Relaxed structures: P-3m1 SnS2(0001) on P-4m2 CdZnTe2(112) [zincblende (110)]

10 cells of SnS2(0001) on 2 of CdZnTe2(112), with [1-100] along [1-10]; the film is strained by −1.3% and −2.4% in the plane and +1.5% along its normal. The learned potential PET-MAD placed the film on the substrate, for up to three pairs of terminations. DFT then relaxed up to 6 Å on each side of the interface, with the rest of the substrate held and the rest of the film rigid, and the same atoms of each slab alone.

The interface (20 Cd, 80 S, 40 Sn, 40 Te and 20 Zn atoms), relaxed in r2SCAN+rVV10:
200
Lattice="6.2657 0 0 0 17.8853 0 0 0 60.48" pbc="T T F"
Te 1.535 8.486 7.883
Te 1.535 17.429 7.883
Te 1.324 4.248 8.046
Te 1.324 13.191 8.046
Cd 2.679 1.925 8.697
Zn 2.688 6.335 8.735
Cd 2.679 10.868 8.697
Zn 2.688 15.277 8.735
Zn 0.023 4.149 10.327
Te 4.729 6.304 10.327
Cd 0.087 8.62 10.289
Zn 0.023 13.092 10.327
Te 4.729 15.247 10.327
Cd 0.087 17.563 10.289
Te 4.747 1.997 10.525
Te 4.747 10.94 10.525
Te 1.564 4.096 12.511
Te 1.564 13.039 12.511
Zn 3.133 1.951 12.626
Cd 3.133 6.422 12.626
Zn 3.133 10.894 12.626
Cd 3.133 15.365 12.626
Te 1.566 8.753 12.718
Te 1.566 17.695 12.718
Te 4.699 1.897 14.768
Te 4.699 10.84 14.768
Cd 0 4.228 14.861
Zn 0 8.699 14.861
Cd 0 13.17 14.861
Zn 0 17.642 14.861
Te 4.699 6.558 14.954
Te 4.699 15.5 14.954
Te 1.566 8.645 17.003
Te 1.566 17.588 17.003
Cd 3.133 2.033 17.096
Zn 3.133 6.504 17.096
Cd 3.133 10.975 17.096
Zn 3.133 15.447 17.096
Te 1.566 4.362 17.189
Te 1.566 13.305 17.189
Te 4.699 6.45 19.239
Te 4.699 15.393 19.239
Zn 0 4.309 19.332
Cd 0 8.78 19.332
Zn 0 13.251 19.332
Cd 0 17.723 19.332
Te 4.699 2.167 19.424
Te 4.699 11.11 19.424
Te 1.566 4.255 21.474
Te 1.566 13.198 21.474
Zn 3.133 2.114 21.567
Cd 3.133 6.585 21.567
Zn 3.133 11.056 21.567
Cd 3.133 15.528 21.567
Te 1.566 8.915 21.659
Te 1.566 17.858 21.659
Te 4.667 2.053 23.727
Te 4.66 10.993 23.737
Cd 6.233 4.38 23.76
Zn 6.255 8.87 23.78
Cd 6.237 13.312 23.763
Zn 6.254 17.808 23.776
Te 4.688 6.723 23.902
Te 4.694 15.66 23.897
Te 1.567 8.806 25.923
Te 1.573 17.746 25.91
Cd 3.148 2.187 26.113
Te 1.566 4.52 26.069
Zn 3.139 6.674 26.075
Cd 3.165 11.117 26.147
Te 1.588 13.456 26.062
Zn 3.148 15.61 26.069
Zn 5.806 4.477 27.668
Zn 5.832 13.444 27.661
Cd 5.811 8.865 27.807
Cd 5.806 17.834 27.778
Te 4.438 15.507 28.345
Te 4.423 6.549 28.352
Te 4.615 2.333 28.476
Te 4.681 11.286 28.483
S 2.802 0.26 31.628
S 2.795 3.834 31.628
S 5.955 5.598 31.635
S 2.779 7.419 31.616
S 5.927 9.191 31.613
S 2.771 10.991 31.625
S 5.937 12.802 31.63
S 2.782 14.563 31.626
S 5.965 16.376 31.647
S 5.982 2.039 31.678
Sn 3.861 2.046 33.11
Sn 3.848 5.621 33.091
Sn 0.712 7.412 33.117
Sn 3.829 9.2 33.097
Sn 0.709 10.991 33.114
Sn 3.837 12.783 33.101
Sn 0.719 14.566 33.141
Sn 3.854 16.358 33.096
Sn 0.731 0.257 33.172
Sn 0.731 3.836 33.164
S 4.884 0.253 34.613
S 1.797 2.049 34.637
S 4.886 3.842 34.607
S 1.778 5.641 34.614
S 4.882 7.413 34.582
S 1.753 9.202 34.604
S 4.884 10.987 34.58
S 1.764 12.768 34.615
S 4.882 14.569 34.597
S 1.786 16.346 34.624
S 2.808 0.261 37.678
S 5.941 2.049 37.678
S 2.808 3.838 37.678
S 5.941 5.626 37.678
S 2.808 7.415 37.678
S 5.941 9.203 37.678
S 2.808 10.992 37.678
S 5.941 12.78 37.678
S 2.808 14.569 37.678
S 5.941 16.358 37.678
Sn 0.719 0.262 39.166
Sn 3.852 2.051 39.166
Sn 0.719 3.839 39.166
Sn 3.852 5.628 39.166
Sn 0.719 7.416 39.166
Sn 3.852 9.205 39.166
Sn 0.719 10.993 39.166
Sn 3.852 12.782 39.166
Sn 0.719 14.57 39.166
Sn 3.852 16.359 39.166
S 4.895 0.262 40.653
S 1.762 2.05 40.653
S 4.895 3.839 40.653
S 1.762 5.627 40.653
S 4.895 7.416 40.653
S 1.762 9.204 40.653
S 4.895 10.993 40.653
S 1.762 12.781 40.653
S 4.895 14.57 40.653
S 1.762 16.358 40.653
S 2.808 0.261 43.696
S 5.941 2.049 43.696
S 2.808 3.838 43.696
S 5.941 5.626 43.696
S 2.808 7.415 43.696
S 5.941 9.203 43.696
S 2.808 10.992 43.696
S 5.941 12.78 43.696
S 2.808 14.569 43.696
S 5.941 16.358 43.696
Sn 0.719 0.262 45.184
Sn 3.852 2.051 45.184
Sn 0.719 3.839 45.184
Sn 3.852 5.628 45.184
Sn 0.719 7.416 45.184
Sn 3.852 9.205 45.184
Sn 0.719 10.993 45.184
Sn 3.852 12.782 45.184
Sn 0.719 14.57 45.184
Sn 3.852 16.359 45.184
S 4.895 0.262 46.671
S 1.762 2.05 46.671
S 4.895 3.839 46.671
S 1.762 5.627 46.671
S 4.895 7.416 46.671
S 1.762 9.204 46.671
S 4.895 10.993 46.671
S 1.762 12.781 46.671
S 4.895 14.57 46.671
S 1.762 16.358 46.671
S 2.828 0.27 49.703
S 5.961 2.059 49.703
S 2.828 3.847 49.703
S 5.961 5.636 49.703
S 2.828 7.424 49.703
S 5.961 9.213 49.703
S 2.828 11.001 49.703
S 5.961 12.79 49.703
S 2.828 14.578 49.703
S 5.961 16.367 49.703
Sn 0.742 0.272 51.19
Sn 3.875 2.06 51.19
Sn 0.742 3.849 51.19
Sn 3.875 5.637 51.19
Sn 0.742 7.426 51.19
Sn 3.875 9.214 51.19
Sn 0.742 11.003 51.19
Sn 3.875 12.791 51.19
Sn 0.742 14.58 51.19
Sn 3.875 16.368 51.19
S 4.919 0.271 52.678
S 1.786 2.059 52.678
S 4.919 3.848 52.678
S 1.786 5.637 52.678
S 4.919 7.425 52.678
S 1.786 9.214 52.678
S 4.919 11.002 52.678
S 1.786 12.791 52.678
S 4.919 14.579 52.678
S 1.786 16.368 52.678

The strained slab of P-3m1 SnS2(0001) alone (80 S and 40 Sn atoms), relaxed in r2SCAN+rVV10:
120
Lattice="6.2657 0 0 0 17.8853 0 0 0 34.56" pbc="T T F"
S 2.786 0.263 6.779
S 5.919 2.052 6.777
S 2.786 3.84 6.778
S 5.92 5.628 6.779
S 2.787 7.416 6.777
S 5.918 9.206 6.777
S 2.785 10.993 6.779
S 5.918 12.782 6.779
S 2.786 14.57 6.778
S 5.919 16.36 6.777
Sn 0.699 0.265 8.265
Sn 3.833 2.052 8.265
Sn 0.7 3.84 8.265
Sn 3.833 5.629 8.265
Sn 0.701 7.418 8.265
Sn 3.833 9.206 8.265
Sn 0.699 10.994 8.266
Sn 3.831 12.782 8.266
Sn 0.7 14.572 8.266
Sn 3.832 16.361 8.265
S 4.876 0.263 9.754
S 1.744 2.051 9.754
S 4.878 3.84 9.752
S 1.745 5.629 9.752
S 4.879 7.418 9.754
S 1.745 9.206 9.754
S 4.876 10.994 9.755
S 1.743 12.783 9.753
S 4.876 14.572 9.752
S 1.744 16.361 9.754
S 2.8 0.262 12.783
S 5.932 2.051 12.783
S 2.8 3.839 12.783
S 5.932 5.628 12.783
S 2.8 7.416 12.783
S 5.932 9.205 12.783
S 2.8 10.993 12.783
S 5.932 12.782 12.783
S 2.8 14.57 12.783
S 5.932 16.359 12.783
Sn 0.711 0.263 14.271
Sn 3.844 2.052 14.271
Sn 0.711 3.841 14.271
Sn 3.844 5.629 14.271
Sn 0.711 7.418 14.271
Sn 3.844 9.206 14.271
Sn 0.711 10.995 14.271
Sn 3.844 12.783 14.271
Sn 0.711 14.572 14.271
Sn 3.844 16.36 14.271
S 4.887 0.263 15.759
S 1.754 2.052 15.759
S 4.887 3.84 15.759
S 1.754 5.629 15.759
S 4.887 7.417 15.759
S 1.754 9.206 15.759
S 4.887 10.994 15.759
S 1.754 12.783 15.759
S 4.887 14.571 15.759
S 1.754 16.36 15.759
S 2.8 0.262 18.801
S 5.932 2.051 18.801
S 2.8 3.839 18.801
S 5.932 5.628 18.801
S 2.8 7.416 18.801
S 5.932 9.205 18.801
S 2.8 10.993 18.801
S 5.932 12.782 18.801
S 2.8 14.57 18.801
S 5.932 16.359 18.801
Sn 0.711 0.263 20.29
Sn 3.844 2.052 20.29
Sn 0.711 3.841 20.29
Sn 3.844 5.629 20.29
Sn 0.711 7.418 20.29
Sn 3.844 9.206 20.29
Sn 0.711 10.995 20.29
Sn 3.844 12.783 20.29
Sn 0.711 14.572 20.29
Sn 3.844 16.36 20.29
S 4.887 0.263 21.777
S 1.754 2.052 21.777
S 4.887 3.84 21.777
S 1.754 5.629 21.777
S 4.887 7.417 21.777
S 1.754 9.206 21.777
S 4.887 10.994 21.777
S 1.754 12.783 21.777
S 4.887 14.571 21.777
S 1.754 16.36 21.777
S 2.82 0.271 24.808
S 5.952 2.06 24.808
S 2.82 3.849 24.808
S 5.952 5.637 24.808
S 2.82 7.426 24.808
S 5.952 9.214 24.808
S 2.82 11.003 24.808
S 5.952 12.791 24.808
S 2.82 14.58 24.808
S 5.952 16.368 24.808
Sn 0.734 0.273 26.295
Sn 3.867 2.061 26.295
Sn 0.734 3.85 26.295
Sn 3.867 5.638 26.295
Sn 0.734 7.427 26.295
Sn 3.867 9.216 26.295
Sn 0.734 11.004 26.295
Sn 3.867 12.793 26.295
Sn 0.734 14.581 26.295
Sn 3.867 16.37 26.295
S 4.91 0.272 27.783
S 1.778 2.061 27.783
S 4.91 3.849 27.783
S 1.778 5.638 27.783
S 4.91 7.426 27.783
S 1.778 9.215 27.783
S 4.91 11.004 27.783
S 1.778 12.792 27.783
S 4.91 14.581 27.783
S 1.778 16.369 27.783
